Relaxed structures: Fm-3m RbF(100) on R-3m NaHoS2(10-14)

2 cells of RbF(100) on 1 of NaHoS2(10-14), with [011] along [1-210]; the film is strained by +0.9% and −0.5% in the plane and +0.2% along its normal. The learned potential PET-MAD placed the film on the substrate, for up to three pairs of terminations. DFT then relaxed up to 6 Å on each side of the interface, with the rest of the substrate held and the rest of the film rigid, and the same atoms of each slab alone.

The interface (14 F, 7 Ho, 7 Na, 14 Rb and 14 S atoms), relaxed in r2SCAN+rVV10:
56
Lattice="3.9324 0 0 0 7.9703 0 0 0 50.4" pbc="T T F"
S 1.969 6.377 6.697
Na 0.003 4.295 6.825
S 1.967 2.114 6.904
Ho 0.002 0.184 6.989
S 0 0.345 9.634
Ho 1.966 2.267 9.636
Na 1.965 6.213 9.625
S 3.931 4.143 9.726
S 1.966 2.31 12.399
Na 0 0.209 12.475
Ho 0 4.194 12.475
S 1.966 6.079 12.55
S 0 4.25 15.198
S 0 0.049 15.349
Na 1.966 2.15 15.273
Ho 1.966 6.135 15.273
S 1.966 6.191 17.997
Ho 0 0.105 18.072
S 1.966 1.989 18.148
Na 0 4.09 18.072
S 0.001 0.168 20.778
Ho 1.968 2.058 20.882
Na 1.968 6.01 20.891
S 0.002 3.913 20.993
Na 0.003 7.904 23.544
S 1.97 2.087 23.627
S 1.97 5.859 23.74
Ho 0.004 4.03 23.757
F 0.006 3.921 25.999
Rb 1.976 1.883 26.767
Rb 1.977 6.026 26.841
F 0.009 7.947 27.065
Rb 0.031 0.013 29.717
F 1.998 2.066 29.662
Rb 0.032 3.991 29.691
F 1.998 5.923 29.694
F 0.039 0.017 32.483
Rb 2.006 2.01 32.483
F 0.039 4.002 32.483
Rb 2.006 5.995 32.483
Rb 0.039 0.017 35.283
F 2.006 2.01 35.283
Rb 0.039 4.002 35.283
F 2.006 5.995 35.283
F 0.039 0.017 38.082
Rb 2.006 2.01 38.082
F 0.039 4.002 38.082
Rb 2.006 5.995 38.082
Rb 0.049 0.026 40.879
F 2.006 2.014 40.909
Rb 0.049 4.011 40.879
F 2.006 5.999 40.909
F 0.039 0.017 43.631
F 0.039 4.002 43.631
Rb 2.006 2.011 43.684
Rb 2.006 5.996 43.684

The strained slab of Fm-3m RbF(100) alone (14 F and 14 Rb atoms), relaxed in r2SCAN+rVV10:
28
Lattice="3.9324 0 0 0 7.9703 0 0 0 30.24" pbc="T T F"
Rb 2.023 2.035 6.717
Rb 2.023 6.02 6.717
F 0.056 0.042 6.771
F 0.056 4.027 6.771
Rb 0.057 0.042 9.529
F 2.022 2.036 9.498
Rb 0.057 4.027 9.529
F 2.022 6.021 9.498
F 0.057 0.041 12.322
Rb 2.023 2.034 12.322
F 0.057 4.026 12.322
Rb 2.023 6.019 12.322
Rb 0.057 0.041 15.122
F 2.023 2.034 15.122
Rb 0.057 4.026 15.122
F 2.023 6.019 15.122
F 0.057 0.041 17.921
Rb 2.023 2.034 17.921
F 0.057 4.026 17.921
Rb 2.023 6.019 17.921
Rb 0.067 0.05 20.717
F 2.024 2.038 20.748
Rb 0.067 4.035 20.717
F 2.024 6.023 20.748
F 0.057 0.04 23.469
Rb 2.023 2.034 23.523
F 0.057 4.025 23.469
Rb 2.023 6.019 23.523
